Relaxed structures: I41md TaAs(001) on P63/mmc InSe(0001)

6 cells of TaAs(001) on 5 of InSe(0001), with [100] along [1-100]; the film is strained by +1.4% and −2.4% in the plane and +0.6% along its normal. The learned potential PET-MAD placed the film on the substrate, for up to three pairs of terminations. DFT then relaxed up to 6 Å on each side of the interface, with the rest of the substrate held and the rest of the film rigid, and the same atoms of each slab alone.

The interface (As24In30Se30Ta24), relaxed in r2SCAN+rVV10:
108
Lattice="0 6.9726 0 -10.0641 -3.4863 0 0 0 48" pbc="T T F"
Se -10.058 -1.156 7.19
Se -6.032 -1.156 7.19
Se -8.045 2.33 7.19
Se -4.019 2.33 7.19
Se -2.006 5.816 7.19
In -8.045 -2.317 8.46
In -10.058 1.17 8.46
In -6.033 1.17 8.46
In -2.007 1.17 8.46
In -4.02 4.656 8.46
In -8.051 -2.324 11.258
In -6.038 1.162 11.258
In -2.013 1.162 11.258
In -4.026 4.648 11.258
In 0 4.648 11.258
Se -6.038 -1.162 12.525
Se -8.051 2.324 12.525
Se -4.026 2.324 12.525
Se 0 2.324 12.525
Se -2.013 5.811 12.525
Se -8.051 -2.324 15.654
Se -6.038 1.162 15.654
Se -2.013 1.162 15.654
Se -4.026 4.648 15.654
Se 0 4.648 15.654
In -6.038 -1.162 16.922
In -8.051 2.324 16.922
In -4.026 2.324 16.922
In 0 2.324 16.922
In -2.013 5.811 16.922
In -6.038 -1.162 19.713
In -8.051 2.324 19.713
In -4.026 2.324 19.713
In 0 2.324 19.713
In -2.013 5.811 19.713
Se -8.051 -2.324 20.98
Se -6.038 1.162 20.98
Se -2.013 1.162 20.98
Se -4.026 4.648 20.98
Se 0 4.648 20.98
Se -6.038 -1.162 24.11
Se -8.051 2.324 24.11
Se -4.026 2.324 24.11
Se 0 2.324 24.11
Se -2.013 5.811 24.11
In -2.016 1.159 25.26
In -4.022 4.645 25.259
In -10.039 1.152 25.425
In -6.067 1.153 25.423
In -8.051 -2.286 25.595
In -2.812 4.211 27.75
In -3.213 0.727 27.758
In -9.647 0.683 28.242
In -6.444 0.696 28.245
In -8.036 -1.678 28.498
Se -4.71 2.65 29.013
Se -8.056 2.758 29.015
Se -1.325 6.127 29.015
Se -4.615 -1.176 29.072
Se -1.417 2.307 29.073
Ta -9.724 -0.959 30.934
Ta -6.38 -0.966 30.927
Ta -9.735 2.537 31.02
Ta -6.367 2.543 31.016
Ta -2.989 -0.97 31.063
Ta -3.047 2.512 31.064
As -8.053 -2.669 31.919
As -8.049 0.764 31.897
As -4.701 0.758 31.942
As -1.34 4.244 31.944
As -1.331 0.795 31.965
As -4.704 4.282 31.964
Ta -9.715 -2.713 33.925
Ta -9.716 0.77 33.903
Ta -6.385 0.771 33.903
Ta -3.025 0.77 33.921
Ta -6.387 4.26 33.924
Ta -3.014 4.255 33.923
As -8.051 -0.967 34.895
As -4.702 -0.972 34.897
As -8.051 2.51 34.895
As -4.702 2.515 34.895
As -1.336 2.514 34.898
As -1.336 6.001 34.895
Ta -8.05 -2.715 36.831
Ta -8.05 0.772 36.831
Ta -4.696 0.772 36.831
Ta -1.341 0.772 36.831
Ta -4.696 4.258 36.831
Ta -1.341 4.258 36.831
As -9.726 -0.972 37.837
As -6.372 -0.972 37.837
As -3.017 -0.972 37.837
As -9.726 2.514 37.837
As -6.372 2.514 37.837
As -3.017 2.514 37.837
Ta -8.047 -0.982 39.859
Ta -4.693 -0.982 39.859
Ta -8.047 2.504 39.859
Ta -4.693 2.504 39.859
Ta -1.338 2.504 39.859
Ta -1.338 5.99 39.859
As -9.727 -2.725 40.819
As -9.727 0.761 40.819
As -6.373 0.761 40.819
As -3.018 0.761 40.819
As -6.373 4.248 40.819
As -3.018 4.248 40.819
